Relaxed crystal structures

KVSe2 (Immm), relaxed in r2SCAN+rVV10:
{"group": "Immm", "cell": {"a": 5.88, "b": 7.024, "c": 11.273}, "sites": [["K", "4i", 0, 0, 0.3111], ["V", "4e", 0.2584, 0, 0], ["Se", "4g", 0, 0.2573, 0], ["Se", "4j", 0.5, 0, 0.1724]]}

ZnMnSe2 (I-42d), relaxed in r2SCAN+rVV10:
{"group": "I-42d", "cell": {"a": 5.751, "c": 11.362}, "sites": [["Mn", "4a", 0, 0, 0], ["Zn", "4b", 0, 0, 0.5], ["Se", "8d", 0.26, 0.25, 0.125]]}

ZnCoSe2 (I-42d), relaxed in r2SCAN+rVV10:
{"group": "I-42d", "cell": {"a": 5.589, "c": 11.106}, "sites": [["Co", "4a", 0, 0, 0], ["Zn", "4b", 0, 0, 0.5], ["Se", "8d", 0.2416, 0.25, 0.125]]}

CoMnSe2 (I-42d), relaxed in r2SCAN+rVV10:
{"group": "I-42d", "cell": {"a": 5.649, "c": 11.31}, "sites": [["Co", "4a", 0, 0, 0], ["Mn", "4b", 0, 0, 0.5], ["Se", "8d", 0.2346, 0.25, 0.125]]}

CoMnSe2 (P-4m2), relaxed in r2SCAN+rVV10:
{"group": "P-4m2", "cell": {"a": 3.974, "c": 11.454}, "sites": [["Co", "2g", 0, 0.5, 0.1168], ["Mn", "2g", 0, 0.5, 0.6326], ["Se", "1a", 0, 0, 0], ["Se", "2f", 0.5, 0.5, 0.2348], ["Se", "1d", 0, 0, 0.5]]}

LiFeSe2 (I-42d), relaxed in r2SCAN+rVV10:
{"group": "I-42d", "cell": {"a": 5.809, "c": 10.734}, "sites": [["Fe", "4a", 0, 0, 0], ["Li", "4b", 0, 0, 0.5], ["Se", "8d", 0.2225, 0.25, 0.125]]}

CuFeSe2 (I-42d), relaxed in r2SCAN+rVV10:
{"group": "I-42d", "cell": {"a": 5.531, "c": 10.877}, "sites": [["Fe", "4a", 0, 0, 0], ["Cu", "4b", 0, 0, 0.5], ["Se", "8d", 0.2477, 0.25, 0.125]]}

CsFeSe2 (I-42d), relaxed in r2SCAN+rVV10:
{"group": "I-42d", "cell": {"a": 7.488, "c": 8.999}, "sites": [["Fe", "4a", 0, 0, 0], ["Cs", "4b", 0, 0, 0.5], ["Se", "8d", 0.1191, 0.25, 0.125]]}

RbFeSe2 (I-42d), relaxed in r2SCAN+rVV10:
{"group": "I-42d", "cell": {"a": 7.355, "c": 8.702}, "sites": [["Fe", "4a", 0, 0, 0], ["Rb", "4b", 0, 0, 0.5], ["Se", "8d", 0.1368, 0.25, 0.125]]}

LiFeSe2 (I-42d), relaxed in HSE06:
{"group": "I-42d", "cell": {"a": 5.869, "c": 10.852}, "sites": [["Fe", "4a", 0, 0, 0], ["Li", "4b", 0, 0, 0.5], ["Se", "8d", 0.2233, 0.25, 0.125]]}
